Relaxed point defects in HgCd4S5 (I-4)

Each is one defect in a periodic cell, named by the atoms that it adds and removes. Nearby atoms may have rearranged, and its site needn't be the most stable one. Unless it was free, the lattice is the bulk crystal's, which may come from another functional.

One S vacancy (Cd20Hg5S24, charge +2), relaxed in r2SCAN+rVV10:
49
Lattice="0 9.2628 -5.8601 9.2628 0 -5.8601 -4.6314 -4.6314 -8.7902" pbc="T T T"
Cd 1.76 3.673 -17.587
S 3.685 2.718 -16.176
S 5.597 6.556 -16.172
S -0.005 4.644 -16.097
Hg 4.191 4.858 -15.055
Cd -0.931 2.793 -14.658
Cd 2.719 0.966 -14.618
S 2.754 -3.758 -13.17
S 4.612 -0.001 -13.238
S 0.89 1.867 -13.17
S -2.798 3.682 -13.211
S 2.769 5.605 -13.176
Cd 3.665 -1.865 -11.791
Hg 0.022 -0.089 -11.762
Cd 1.853 3.721 -11.784
Cd -1.874 5.501 -11.76
Cd 3.719 7.477 -11.75
Cd -3.645 1.851 -11.728
Cd 5.327 1.429 -11.373
Cd 7.642 5.995 -11.396
S -3.684 -2.737 -10.3
S 0.015 4.678 -10.29
S 5.505 6.445 -10.281
S 1.894 -0.917 -10.239
S -1.864 0.887 -10.249
S 7.446 0.932 -10.241
S 3.64 2.805 -10.234
Cd -0.48 2.572 -9.137
Hg -4.614 -4.54 -8.821
Cd 0.892 -2.745 -8.805
Cd -2.766 -0.956 -8.774
Cd 6.506 -0.914 -8.751
Cd 8.319 2.792 -8.769
Cd 1 6.474 -8.803
Cd 2.762 0.926 -8.728
Hg 4.678 4.588 -8.704
S -0.873 7.414 -7.385
S -0.952 -1.896 -7.328
S 4.658 0.028 -7.342
S 0.918 1.856 -7.258
S 6.528 3.696 -7.271
S 2.795 5.568 -7.318
Hg 0.013 -0.102 -5.858
Cd 1.89 3.741 -5.868
Cd 5.571 1.847 -5.844
S 1.889 -0.936 -4.39
S 3.688 2.733 -4.426
S 0.033 4.604 -4.378
Cd 2.788 0.914 -2.926

One S vacancy (Cd20Hg5S24, charge -2), relaxed in r2SCAN+rVV10:
49
Lattice="0 9.2628 -5.8601 9.2628 0 -5.8601 -4.6314 -4.6314 -8.7902" pbc="T T T"
Cd 1.882 3.537 -17.704
S 0.031 4.58 -16.213
S 3.671 2.806 -16.11
S 5.498 6.3 -15.923
Cd 2.793 0.91 -14.707
Cd -0.931 2.797 -14.674
Hg 4.996 3.723 -13.76
S 2.839 5.52 -13.28
S 2.745 -3.73 -13.178
S 4.552 -0.177 -13.187
S 0.932 1.856 -13.218
S -2.753 3.725 -13.176
Cd 7.567 5.212 -12.222
Cd 5.357 1.828 -11.829
Cd 1.826 3.774 -11.775
Cd 3.75 7.332 -11.809
Cd -1.945 5.629 -11.65
Cd 3.748 -2.012 -11.581
Cd -3.708 1.894 -11.638
Hg -0.09 0.197 -11.536
S 5.74 6.349 -10.539
S 7.307 1.012 -10.387
S -3.673 -2.683 -10.331
S -0.014 4.666 -10.299
S 1.836 -0.943 -10.242
S 3.602 2.749 -10.231
S -1.83 1.244 -10.007
Cd 6.442 -0.932 -8.921
Cd 8.339 2.824 -8.893
Hg 4.656 4.711 -8.926
Cd 0.909 6.538 -8.862
Hg -4.607 -4.587 -8.821
Cd 0.952 -2.854 -8.807
Cd -2.756 -0.811 -8.836
Cd 2.722 0.901 -8.734
Cd -1.132 3.351 -8.314
S -0.95 -1.889 -7.386
S 6.474 3.683 -7.379
S 2.778 5.586 -7.38
S -0.932 7.51 -7.413
S 4.649 0.022 -7.338
S 0.897 1.938 -7.343
Hg -0.003 0.016 -5.936
Cd 5.555 1.878 -5.854
Cd 1.885 3.733 -5.841
S 1.923 -0.898 -4.466
S 3.76 2.883 -4.352
S 0.044 4.718 -4.404
Cd 2.812 0.967 -2.976

One S vacancy (Cd20Hg5S24, charge -1, atomic moments summing to 0.5 μB), loosely relaxed in r2SCAN+rVV10:
49
Lattice="0 9.2628 -5.8601 9.2628 0 -5.8601 -4.6314 -4.6314 -8.7902" pbc="T T T"
Cd 1.949 3.59 -17.599
S 0.046 4.585 -16.176
S 3.76 2.835 -16.006
S 5.496 6.289 -15.918
Cd 2.799 0.92 -14.68
Cd -0.93 2.79 -14.662
Hg 5.257 4.009 -13.888
S 2.754 -3.714 -13.165
S 4.604 -0.121 -13.18
S 0.932 1.856 -13.2
S -2.775 3.704 -13.18
S 2.938 5.454 -13.242
Cd 7.446 5.335 -12.117
Cd 5.386 1.9 -11.878
Cd 3.75 7.354 -11.794
Cd -3.768 1.865 -11.693
Cd 1.804 3.763 -11.744
Cd -1.958 5.617 -11.673
Cd 3.757 -1.97 -11.592
Hg -0.053 0.12 -11.582
S 7.292 1.019 -10.406
S 5.717 6.42 -10.443
S -3.694 -2.731 -10.335
S 3.651 2.785 -10.267
S -0.052 4.657 -10.262
S 1.854 -0.944 -10.218
S -1.881 1.133 -10.095
Cd 6.4 -0.901 -8.932
Cd 8.323 2.796 -8.879
Hg 4.672 4.709 -8.864
Cd 0.917 6.538 -8.858
Cd 1.041 -2.888 -8.78
Cd -2.743 -0.9 -8.823
Cd 2.693 0.964 -8.76
Cd -1.201 3.151 -8.506
S -0.9 -1.926 -7.384
S 4.606 0.042 -7.352
S 0.81 1.964 -7.363
S 2.767 5.589 -7.373
S -0.974 7.471 -7.44
S 6.493 3.689 -7.349
Hg -0.018 0.001 -5.924
Cd 1.861 3.734 -5.864
Cd 5.549 1.866 -5.85
S 1.906 -0.902 -4.467
S -0.042 4.683 -4.47
S 3.716 2.854 -4.376
Cd 2.823 0.942 -2.96
Hg -0.006 0.012 -0.029

One Hg vacancy (Cd20Hg4S25, charge -2), relaxed in r2SCAN+rVV10:
49
Lattice="0 9.2628 -5.8601 9.2628 0 -5.8601 -4.6314 -4.6314 -8.7902" pbc="T T T"
Cd 1.889 3.803 -17.657
S 3.691 2.74 -16.154
S 0.004 4.608 -16.133
S 5.571 6.531 -16.141
Cd 2.795 0.898 -14.663
Hg 4.646 4.625 -14.718
Cd -1.02 2.836 -14.587
S 2.938 -3.791 -13.303
S -2.917 3.777 -13.299
S 4.64 -0.017 -13.179
S 0.93 1.86 -13.218
S 6.495 3.713 -13.165
S 2.772 5.561 -13.189
Cd 3.655 -1.954 -11.805
Cd -3.658 1.936 -11.817
Cd -1.907 5.465 -11.788
Cd 7.476 5.655 -11.792
Hg -0.033 -0.01 -11.725
Cd 5.567 1.836 -11.726
Cd 1.833 3.706 -11.723
Cd 3.719 7.419 -11.723
S 1.874 -0.938 -10.254
S 3.698 2.772 -10.271
S -0.002 4.66 -10.255
S 5.585 6.495 -10.276
S -1.896 0.928 -10.234
S 7.387 0.941 -10.219
S -3.777 -2.939 -10.139
Cd -2.837 -1.032 -8.865
Cd 0.901 -2.793 -8.806
Cd 2.791 0.922 -8.783
Cd -0.932 2.792 -8.804
Hg 4.651 4.661 -8.77
Cd 6.577 -0.983 -8.714
Cd 8.454 2.738 -8.72
Cd 0.825 6.547 -8.716
S -0.946 -1.867 -7.334
S 4.643 0.004 -7.333
S 0.928 1.865 -7.332
S 6.502 3.664 -7.322
S 2.76 5.582 -7.323
S -0.854 7.564 -7.206
Hg -0.016 -0.024 -5.824
Cd 5.666 1.786 -5.785
Cd 1.845 3.73 -5.849
S 1.887 -0.935 -4.371
S 3.704 2.736 -4.427
S -0.019 4.626 -4.386
Cd 2.697 0.977 -2.845

One Hg vacancy (Cd20Hg4S25, charge -1, atomic moments summing to 0.7 μB), relaxed in r2SCAN+rVV10:
49
Lattice="0 9.2628 -5.8601 9.2628 0 -5.8601 -4.6314 -4.6314 -8.7902" pbc="T T T"
Cd 1.882 3.783 -17.646
S 3.684 2.743 -16.143
S -0.001 4.625 -16.144
S 5.579 6.532 -16.131
Cd 2.779 0.905 -14.651
Hg 4.649 4.628 -14.71
Cd -1.01 2.834 -14.632
S 2.914 -3.781 -13.281
S -2.892 3.77 -13.278
S 4.634 -0.009 -13.184
S 0.903 1.871 -13.217
S 6.497 3.71 -13.166
S 2.773 5.56 -13.19
Cd 3.682 -1.939 -11.795
Cd -3.689 1.923 -11.806
Cd -1.894 5.491 -11.775
Cd 7.473 5.648 -11.793
Hg -0.03 -0.01 -11.723
Cd 5.567 1.839 -11.725
Cd 1.835 3.71 -11.724
Cd 3.717 7.413 -11.722
S 1.875 -0.942 -10.268
S -1.899 0.933 -10.252
S 3.696 2.77 -10.271
S -0.005 4.658 -10.253
S 5.585 6.489 -10.274
S 7.387 0.933 -10.217
S -3.783 -2.932 -10.129
Cd -2.834 -1.019 -8.86
Cd 0.907 -2.788 -8.804
Cd 2.798 0.914 -8.789
Cd -0.93 2.785 -8.801
Hg 4.648 4.656 -8.779
Cd 6.598 -0.99 -8.702
Cd 8.439 2.732 -8.729
Cd 0.823 6.549 -8.726
S -0.943 -1.856 -7.341
S 4.65 -0.011 -7.339
S 0.932 1.852 -7.339
S 6.502 3.67 -7.32
S 2.753 5.572 -7.326
S -0.832 7.571 -7.179
Cd 1.847 3.714 -5.855
Hg -0.012 -0.022 -5.818
Cd 5.649 1.786 -5.82
S 1.889 -0.933 -4.368
S 3.718 2.733 -4.428
S -0.014 4.615 -4.389
Cd 2.685 0.988 -2.852

One Cd vacancy (Cd19Hg5S25, charge -2), relaxed in r2SCAN+rVV10:
49
Lattice="0 9.2628 -5.8601 9.2628 0 -5.8601 -4.6314 -4.6314 -8.7902" pbc="T T T"
Cd 1.858 3.723 -17.572
S 5.559 6.491 -16.151
S 3.686 2.736 -16.128
S -0.009 4.642 -16.129
Hg 4.652 4.613 -14.674
Cd 2.88 0.868 -14.561
Cd -0.932 2.808 -14.637
S 4.788 -0.084 -13.301
S 2.794 -3.712 -13.182
S 0.934 1.841 -13.208
S -2.8 3.689 -13.169
S 6.501 3.685 -13.157
S 2.758 5.564 -13.187
Cd 3.732 -1.759 -11.803
Cd 5.514 1.743 -11.792
Cd -1.815 5.623 -11.803
Cd 1.827 3.7 -11.724
Cd 7.426 5.549 -11.714
Cd 3.682 7.42 -11.72
Hg -0.144 0.103 -11.59
Cd -3.613 1.816 -11.646
S 1.859 -0.953 -10.267
S 7.407 0.956 -10.25
S 3.699 2.755 -10.276
S 5.558 6.5 -10.269
S -3.592 -2.557 -10.154
S -0.028 4.622 -10.248
S -1.983 0.769 -10.08
Hg -4.542 -4.471 -8.921
Cd 6.489 -0.923 -8.822
Cd 2.74 0.911 -8.796
Cd -0.977 2.688 -8.849
Hg 4.643 4.61 -8.773
Cd 0.912 6.495 -8.805
Cd 0.84 -2.735 -8.742
Cd 8.437 2.73 -8.741
S -1.109 -1.821 -7.491
S 4.63 0.004 -7.334
S 0.911 1.859 -7.32
S 6.524 3.697 -7.32
S 2.756 5.569 -7.309
S -0.937 7.414 -7.323
Hg -0.1 -0.158 -5.971
Cd 5.578 1.856 -5.849
Cd 1.849 3.686 -5.838
S 1.853 -0.898 -4.383
S 3.727 2.784 -4.396
S 0.004 4.64 -4.378
Cd 2.699 0.997 -2.875

One Cd vacancy (Cd19Hg5S25, charge -1, atomic moments summing to 0.7 μB), relaxed in r2SCAN+rVV10:
49
Lattice="0 9.2628 -5.8601 9.2628 0 -5.8601 -4.6314 -4.6314 -8.7902" pbc="T T T"
Cd 1.854 3.715 -17.576
S 3.691 2.741 -16.126
S -0.018 4.637 -16.129
S 5.55 6.493 -16.141
Hg 4.641 4.616 -14.664
Cd 2.867 0.867 -14.591
Cd -0.935 2.796 -14.642
S 4.768 -0.071 -13.28
S 2.796 -3.719 -13.18
S 0.941 1.834 -13.212
S -2.797 3.682 -13.17
S 6.496 3.692 -13.162
S 2.736 5.574 -13.192
Cd 3.728 -1.777 -11.797
Cd 5.539 1.758 -11.777
Cd -1.843 5.612 -11.793
Cd -3.626 1.808 -11.657
Cd 1.828 3.699 -11.727
Cd 7.426 5.551 -11.71
Cd 3.685 7.422 -11.725
Hg -0.157 0.118 -11.599
S 1.853 -0.932 -10.284
S 3.701 2.753 -10.286
S -0.032 4.628 -10.263
S 5.551 6.495 -10.269
S 7.422 0.952 -10.244
S -3.578 -2.555 -10.125
S -1.984 0.775 -10.072
Hg -4.551 -4.48 -8.924
Cd 0.856 -2.732 -8.788
Cd 6.49 -0.922 -8.813
Cd 2.746 0.917 -8.793
Cd -0.971 2.7 -8.845
Hg 4.648 4.604 -8.777
Cd 0.912 6.49 -8.803
Cd 8.454 2.722 -8.731
S -1.082 -1.824 -7.474
S 4.63 0.007 -7.333
S 0.909 1.858 -7.323
S 6.528 3.685 -7.326
S 2.76 5.559 -7.318
S -0.933 7.412 -7.321
Hg -0.082 -0.148 -5.951
Cd 5.577 1.855 -5.847
Cd 1.851 3.685 -5.838
S 1.852 -0.896 -4.381
S 3.73 2.79 -4.39
S 0.003 4.631 -4.376
Cd 2.696 1.004 -2.879

One interstitial S atom (Cd20Hg5S26, charge -2), loosely relaxed in r2SCAN+rVV10:
51
Lattice="0 9.2628 -5.8601 9.2628 0 -5.8601 -4.6314 -4.6314 -8.7902" pbc="T T T"
Cd 1.766 3.725 -17.69
S 3.619 2.887 -16.218
S -0.014 4.614 -16.125
S 6.752 5.355 -14.984
Cd 2.535 1.022 -14.936
Cd -1.003 2.845 -14.593
Hg 4.617 4.402 -14.373
S 4.37 0.19 -13.529
S 2.712 -3.707 -13.274
S 0.858 1.829 -13.229
S 2.741 5.502 -13.167
S -2.699 3.877 -13.042
S 6.417 3.132 -12.66
Cd 3.454 -1.677 -12.02
Cd 7.377 5.284 -11.783
Hg -0.154 0.055 -11.658
Cd -3.683 1.99 -11.678
Cd 2.036 3.506 -11.749
Cd 3.671 7.341 -11.682
Cd -1.855 5.788 -11.538
Cd 5.673 1.12 -11.344
S 5.685 -1.47 -11.012
S 0.31 4.6 -10.369
S 1.771 -0.934 -10.279
S 5.584 6.418 -10.311
S 3.772 2.514 -10.237
S -3.534 -2.654 -10.126
S -1.891 1.067 -10.146
S 7.732 0.867 -9.751
Hg 4.509 4.543 -8.933
Hg -4.524 -4.585 -8.806
Cd 0.931 -2.805 -8.814
Cd 0.922 6.445 -8.778
Cd 2.678 0.847 -8.704
Cd 8.515 2.94 -8.657
Cd -1.103 3.095 -8.744
Cd 6.517 -1.249 -8.639
Cd -2.762 -0.777 -8.578
S 0.85 1.942 -7.36
S 6.402 3.646 -7.43
S -0.793 -1.776 -7.316
S 4.596 -0.117 -7.329
S 2.815 5.581 -7.289
S -0.791 7.324 -7.095
Cd 5.496 1.808 -5.961
Cd 1.844 3.713 -5.865
Hg -0.051 0.154 -5.769
S 3.706 2.767 -4.419
S 1.891 -0.94 -4.345
S 0.087 4.733 -4.347
Cd 2.764 0.944 -2.923

One interstitial S atom (Cd20Hg5S26, charge -1, atomic moments summing to 0.7 μB), relaxed in r2SCAN+rVV10:
51
Lattice="0 9.2628 -5.8601 9.2628 0 -5.8601 -4.6314 -4.6314 -8.7902" pbc="T T T"
Cd 1.772 3.689 -17.642
S 3.624 2.794 -16.192
S -0.014 4.609 -16.117
S 6.503 5.595 -15.06
Cd 2.603 0.982 -14.789
Cd -0.964 2.809 -14.611
Hg 4.468 4.418 -14.434
S 4.473 0.118 -13.397
S 2.705 -3.75 -13.248
S 0.877 1.84 -13.182
S -2.694 3.796 -13.061
S 2.685 5.506 -13.099
S 6.454 3.342 -12.826
Cd 3.456 -1.777 -11.942
Cd 7.409 5.418 -11.767
Hg -0.132 0.027 -11.669
Cd -3.678 1.931 -11.674
Cd 1.958 3.542 -11.663
Cd 3.689 7.35 -11.677
Cd -1.795 5.678 -11.622
Cd 5.661 1.339 -11.479
S 5.741 -1.65 -11.054
S 1.795 -0.928 -10.268
S 0.194 4.595 -10.269
S 5.577 6.42 -10.29
S -3.594 -2.686 -10.171
S -1.88 1.024 -10.153
S 3.788 2.589 -10.239
S 7.634 0.925 -9.94
Cd 0.953 -2.811 -8.831
Hg 4.577 4.559 -8.847
Cd 0.929 6.474 -8.754
Hg -4.516 -4.579 -8.749
Cd 2.725 0.868 -8.739
Cd 8.464 2.913 -8.699
Cd -1.037 2.987 -8.729
Cd 6.528 -1.06 -8.65
Cd -2.735 -0.85 -8.643
S 0.901 1.913 -7.352
S -0.789 -1.817 -7.349
S 4.593 -0.092 -7.318
S 6.45 3.649 -7.347
S 2.808 5.567 -7.291
S -0.801 7.394 -7.146
Cd 5.493 1.805 -5.917
Cd 1.847 3.71 -5.856
Hg 0 0.083 -5.821
S 3.696 2.759 -4.403
S 0.068 4.714 -4.362
S 1.884 -0.942 -4.349
Cd 2.766 0.932 -2.914

One interstitial Hg atom (Cd20Hg6S25, charge +2), loosely relaxed in r2SCAN+rVV10:
51
Lattice="0 9.2628 -5.8601 9.2628 0 -5.8601 -4.6314 -4.6314 -8.7902" pbc="T T T"
Hg 4.604 4.613 -20.41
Cd 1.891 3.638 -17.575
S 3.715 2.723 -16.098
S 5.531 6.523 -16.074
S 0.068 4.463 -16.043
Hg 4.63 4.587 -14.662
Cd 2.755 0.957 -14.583
Cd -0.943 2.703 -14.552
S 4.611 -0.055 -13.182
S 6.555 3.731 -13.203
S 2.79 5.516 -13.154
S 2.752 -3.717 -13.112
S 0.931 1.849 -13.106
S -2.756 3.718 -13.127
Cd 5.542 1.87 -11.909
Cd 3.714 7.346 -11.758
Cd 3.674 -1.861 -11.686
Hg 0.013 -0.022 -11.69
Cd -3.697 1.855 -11.708
Cd 1.882 3.68 -11.686
Cd 7.381 5.556 -11.663
Cd -1.912 5.548 -11.607
S -3.798 -2.873 -10.335
S 3.814 2.807 -10.327
S 0.055 4.731 -10.3
S 1.86 -0.943 -10.173
S -1.87 0.908 -10.214
S 5.524 6.479 -10.243
S 7.142 0.997 -10.055
Cd -0.985 2.907 -8.955
Cd 1.035 -2.934 -8.861
Cd -2.977 -0.973 -8.935
Cd 2.939 0.966 -8.916
Cd 8.214 2.909 -8.661
Hg 4.614 4.647 -8.749
Cd 6.319 -1.007 -8.586
Cd 0.924 6.293 -8.536
S -1.056 -2.071 -7.556
S 1.042 2.092 -7.516
Hg -0.018 0.015 -7.325
S -0.962 7.397 -7.283
S 4.525 0.042 -7.208
S 6.405 3.736 -7.187
S 2.788 5.427 -7.152
Cd 5.56 1.844 -5.775
Cd 1.856 3.663 -5.611
Hg -0.039 -0.058 -4.353
S 3.708 2.684 -4.278
S -0.054 4.624 -4.331
S 2.045 -1.103 -4.108
Cd 2.91 0.916 -2.711

One interstitial Cd atom (Cd21Hg5S25, charge +2), loosely relaxed in r2SCAN+rVV10:
51
Lattice="0 9.2628 -5.8601 9.2628 0 -5.8601 -4.6314 -4.6314 -8.7902" pbc="T T T"
Hg 4.631 4.652 -20.445
Cd 1.855 3.693 -17.553
S 3.715 2.686 -16.142
S 0.044 4.632 -16.086
S 5.608 6.492 -16.137
Hg 4.403 4.706 -14.85
Cd 2.769 0.916 -14.604
Cd -0.895 2.803 -14.645
S 4.618 -0.033 -13.176
S 0.946 1.89 -13.185
S -2.757 3.661 -13.183
S 6.507 3.682 -13.19
S 2.779 -3.718 -13.13
S 2.803 5.581 -13.14
Cd -1.852 5.516 -11.751
Cd 3.71 -1.868 -11.704
Hg 0.086 0.009 -11.74
Cd 5.36 1.823 -11.707
Cd -3.654 1.859 -11.709
Cd 1.858 3.716 -11.727
Cd 7.391 5.687 -11.74
Cd 3.755 7.424 -11.707
S -1.842 0.879 -10.287
S 0.032 4.698 -10.291
S -3.651 -2.783 -10.204
S 1.884 -0.952 -10.223
S 7.378 0.902 -10.21
S 3.655 2.809 -10.205
S 5.583 6.5 -10.245
Cd -0.91 2.797 -9.008
Cd 0.956 -2.794 -8.775
Cd -2.792 -0.889 -8.778
Cd 2.877 0.863 -8.834
Hg 4.676 4.652 -8.775
Cd 0.959 6.476 -8.773
Cd 6.451 -1.023 -8.694
Cd 8.334 2.742 -8.579
S -0.956 -1.901 -7.376
S 0.963 1.852 -7.36
S 4.655 0.016 -7.296
S 6.47 3.704 -7.26
S 2.813 5.606 -7.325
S -0.872 7.437 -7.342
Cd -0.917 2.65 -5.888
Cd 2.064 3.744 -5.878
Hg 0.14 -0.345 -5.816
Cd 5.595 1.834 -5.813
S 3.752 2.751 -4.364
S 0.009 4.561 -4.406
S 1.975 -0.923 -4.298
Cd 2.838 0.971 -2.85

S in place of one Cd atom (Cd19Hg5S26, charge +4), loosely relaxed in r2SCAN+rVV10:
50
Lattice="0 9.2628 -5.8601 9.2628 0 -5.8601 -4.6314 -4.6314 -8.7902" pbc="T T T"
Hg 4.48 4.245 -20.143
Cd 1.796 3.681 -17.539
S 3.738 2.862 -16.1
S 5.609 6.531 -16.083
S -0.034 4.614 -16.038
Cd 2.729 0.996 -14.815
Cd -0.916 2.662 -14.693
Hg 4.478 4.8 -14.566
S 4.937 -0.167 -13.428
S 2.708 -3.701 -13.161
S 0.998 1.879 -13.21
S 6.423 3.739 -13.242
S -2.686 3.554 -13.102
S 2.609 5.689 -13.132
Hg 0.355 -0.226 -12.088
Cd 3.771 -1.987 -11.7
Cd -3.841 1.775 -11.711
Cd 5.742 1.894 -11.721
Cd 1.896 3.721 -11.72
Cd -1.964 5.495 -11.705
Cd 7.381 5.552 -11.73
Cd 3.699 7.446 -11.661
S 3.767 2.693 -10.397
S -0.019 4.651 -10.358
S 1.944 -0.908 -10.31
S 5.566 6.492 -10.263
S 7.452 0.925 -10.162
S -2.029 0.514 -9.955
S -3.594 -2.461 -9.894
Cd 0.915 -2.725 -8.918
Hg 4.644 4.563 -8.892
S -2.79 -0.937 -8.803
Cd 2.876 0.941 -8.843
Cd 8.243 2.898 -8.793
Cd 0.926 6.452 -8.821
Cd 6.498 -0.92 -8.7
Cd -0.907 2.983 -8.718
S -1.298 -1.641 -7.575
S 0.957 1.889 -7.482
S 2.801 5.531 -7.419
S 4.603 -0.037 -7.33
S 6.455 3.676 -7.267
S -0.886 7.382 -7.334
Cd 1.852 3.747 -5.962
Cd 5.495 1.789 -5.893
Hg 0.208 0.418 -5.671
S 3.605 2.729 -4.438
S 0.014 4.589 -4.436
S 1.838 -0.882 -4.321
Cd 2.866 0.923 -2.882

S in place of one Cd atom (Cd19Hg5S26, charge +2), loosely relaxed in r2SCAN+rVV10:
50
Lattice="0 9.2628 -5.8601 9.2628 0 -5.8601 -4.6314 -4.6314 -8.7902" pbc="T T T"
Cd 1.86 3.711 -17.57
S 3.709 2.793 -16.08
S -0.016 4.605 -16.113
S 5.586 6.535 -16.127
Cd -0.954 2.735 -14.699
Cd 2.795 0.943 -14.635
Hg -4.619 4.613 -14.62
Hg 4.553 4.747 -14.641
S 2.787 -3.69 -13.162
S 0.901 1.869 -13.185
S 6.451 3.744 -13.208
S 2.645 5.592 -13.183
S 4.662 0.078 -13.128
S -2.726 3.634 -13.131
Hg 0.297 -0.236 -12.008
Cd -3.858 1.86 -11.771
Cd -1.919 5.598 -11.783
Cd 3.729 7.383 -11.752
Cd 3.74 -1.85 -11.733
Cd 5.577 1.939 -11.679
Cd 1.849 3.7 -11.7
Cd 7.421 5.549 -11.697
S -3.625 -2.835 -10.295
S 3.7 2.814 -10.264
S -0.086 4.61 -10.344
S 5.577 6.511 -10.272
S 1.891 -0.919 -10.233
S 7.366 0.956 -10.19
S -1.917 0.527 -9.887
Cd 0.869 -2.771 -8.866
Cd 2.848 0.954 -8.81
Hg 4.708 4.646 -8.775
Cd 0.881 6.427 -8.827
S -2.676 -0.89 -8.75
Cd 6.521 -0.948 -8.738
Cd 8.363 2.769 -8.725
Cd -0.932 2.882 -8.728
S -1.078 -1.635 -7.467
S 0.949 1.89 -7.411
S 2.763 5.555 -7.385
S 4.633 -0.026 -7.338
S 6.525 3.698 -7.267
S -0.889 7.38 -7.31
Cd 5.58 1.802 -5.893
Cd 1.865 3.748 -5.905
Hg 0.066 0.274 -5.701
S 1.819 -1.013 -4.456
S 3.65 2.686 -4.455
S 0.022 4.579 -4.387
Cd 2.787 0.806 -2.983

S in place of one Cd atom (Cd19Hg5S26, charge +3, atomic moments summing to 0.7 μB), relaxed in r2SCAN+rVV10:
50
Lattice="0 9.2628 -5.8601 9.2628 0 -5.8601 -4.6314 -4.6314 -8.7902" pbc="T T T"
Hg 4.458 4.25 -20.149
Cd 1.849 3.655 -17.555
S 3.727 2.784 -16.088
S -0.006 4.566 -16.088
S 5.583 6.525 -16.092
Cd -0.959 2.689 -14.696
Cd 2.756 0.987 -14.616
Hg 4.537 4.716 -14.61
S 0.887 1.884 -13.163
S 6.447 3.712 -13.209
S 2.728 -3.683 -13.133
S 4.57 0.058 -13.097
S -2.717 3.574 -13.092
S 2.657 5.612 -13.149
Hg 0.249 -0.207 -11.957
Cd -1.98 5.561 -11.756
Cd 3.746 -1.88 -11.697
Cd 5.619 1.889 -11.69
Cd 1.85 3.707 -11.694
Cd 7.405 5.539 -11.741
Cd 3.698 7.419 -11.715
Cd -3.762 1.747 -11.643
S -0.085 4.648 -10.354
S 3.718 2.776 -10.294
S 5.577 6.503 -10.297
S 1.902 -0.93 -10.241
S -3.442 -2.515 -10.091
S -1.845 0.529 -10.124
S 7.422 0.981 -10.136
S -2.672 -0.993 -8.955
Cd 0.931 -2.806 -8.897
Cd 2.853 0.94 -8.82
Cd -0.958 2.889 -8.769
Cd 8.294 2.925 -8.766
Hg 4.699 4.627 -8.833
Cd 0.907 6.44 -8.846
Cd 6.496 -0.922 -8.733
S -1.189 -1.688 -7.682
S 0.935 1.898 -7.463
S 2.775 5.549 -7.421
S 4.619 -0.027 -7.332
S 6.505 3.732 -7.253
S -0.891 7.39 -7.349
Cd 1.863 3.744 -5.957
Cd 5.57 1.808 -5.928
Hg 0.143 0.43 -5.655
S 3.661 2.717 -4.5
S 1.821 -0.918 -4.387
S 0.04 4.62 -4.433
Cd 2.92 0.877 -2.979

S in place of one Cd atom (Cd19Hg5S26, charge +1, atomic moments summing to 0.7 μB), loosely relaxed in r2SCAN+rVV10:
50
Lattice="0 9.2628 -5.8601 9.2628 0 -5.8601 -4.6314 -4.6314 -8.7902" pbc="T T T"
Cd 1.833 3.67 -17.567
S 5.574 6.524 -16.157
S 3.685 2.764 -16.073
S -0.038 4.594 -16.122
Cd -0.986 2.767 -14.659
Hg 4.663 4.672 -14.661
Cd 2.726 0.911 -14.629
S 2.743 -3.741 -13.152
S 4.542 0.011 -13.184
S 0.856 1.867 -13.181
S 6.478 3.684 -13.167
S 2.739 5.542 -13.193
S -2.795 3.665 -13.136
Hg 0.224 -0.199 -11.901
Cd 3.722 -1.866 -11.781
Cd 5.468 1.825 -11.762
Cd -1.923 5.619 -11.815
Cd 3.724 7.383 -11.761
Cd -3.827 1.852 -11.725
Cd 1.835 3.69 -11.722
Cd 7.411 5.513 -11.672
S -0.072 4.667 -10.358
S -3.741 -2.838 -10.273
S 3.67 2.79 -10.267
S 5.552 6.481 -10.269
S 1.931 -0.936 -10.226
S 7.316 0.957 -10.244
S -1.648 0.72 -10.024
Cd 0.994 -2.844 -8.911
Cd 6.502 -0.938 -8.774
Cd 2.818 0.949 -8.784
Hg 4.626 4.629 -8.785
Cd 0.872 6.469 -8.821
S -2.317 -0.737 -8.734
Cd 8.31 2.747 -8.723
Cd -0.888 2.903 -8.734
S -0.849 -1.598 -7.489
S 2.732 5.587 -7.354
S 4.635 -0.023 -7.339
S 0.978 1.935 -7.348
S 6.452 3.688 -7.295
S -0.958 7.331 -7.322
Hg 9.211 -0.002 -5.903
Cd 5.561 1.805 -5.867
Cd 1.884 3.773 -5.845
Hg 0.081 0.29 -5.663
S 1.857 -0.988 -4.436
S 3.659 2.682 -4.416
S 0.013 4.585 -4.344
Cd 2.706 0.865 -2.904

Hg in place of one S atom (Cd20Hg6S24, charge -2), relaxed in r2SCAN+rVV10:
50
Lattice="0 9.2628 -5.8601 9.2628 0 -5.8601 -4.6314 -4.6314 -8.7902" pbc="T T T"
Cd 1.722 3.753 -17.636
S 3.557 2.794 -16.19
S -0.066 4.661 -16.077
S 5.624 6.4 -16.049
Cd 2.047 1.186 -14.869
Cd -1.286 2.947 -14.668
Hg 4.647 4.498 -14.607
S 2.646 -3.703 -13.227
S 6.657 3.81 -13.162
S 2.786 5.54 -13.173
Hg 3.938 0.617 -13.131
S 0.411 1.959 -13.103
S -2.999 3.768 -13.034
Cd 4.165 -1.972 -12.11
Cd 6.097 1.706 -11.863
Cd 1.92 3.556 -11.842
Cd 3.714 7.423 -11.753
Cd -1.755 5.528 -11.67
Cd -3.679 1.807 -11.555
Cd 7.468 5.647 -11.637
Hg -0.072 -0.044 -11.479
S 2.058 -1.029 -10.464
S 3.858 2.595 -10.511
S 0.118 4.533 -10.274
S 5.519 6.468 -10.264
S -3.572 -2.551 -10.016
S -1.999 0.761 -9.966
S 7.651 0.94 -10.033
Cd 2.803 0.871 -8.959
Hg 4.428 4.505 -8.97
Cd 1.052 -2.733 -8.895
Cd 6.479 -0.947 -8.786
Cd -0.894 2.721 -8.817
Cd 0.906 6.444 -8.834
Cd 8.443 2.867 -8.573
Cd -2.98 -0.837 -7.952
S 4.609 0.017 -7.365
S 1.02 1.821 -7.382
S 6.352 3.712 -7.415
S -0.729 -1.934 -7.278
S 2.729 5.573 -7.314
S -0.891 7.421 -7.341
Hg 9.182 0.127 -5.952
Cd 5.474 1.909 -5.882
Cd 1.816 3.708 -5.865
Hg 0.124 -0.032 -5.827
S 3.649 2.803 -4.383
S 1.968 -0.924 -4.289
S 0.026 4.645 -4.327
Cd 2.702 1.042 -2.836
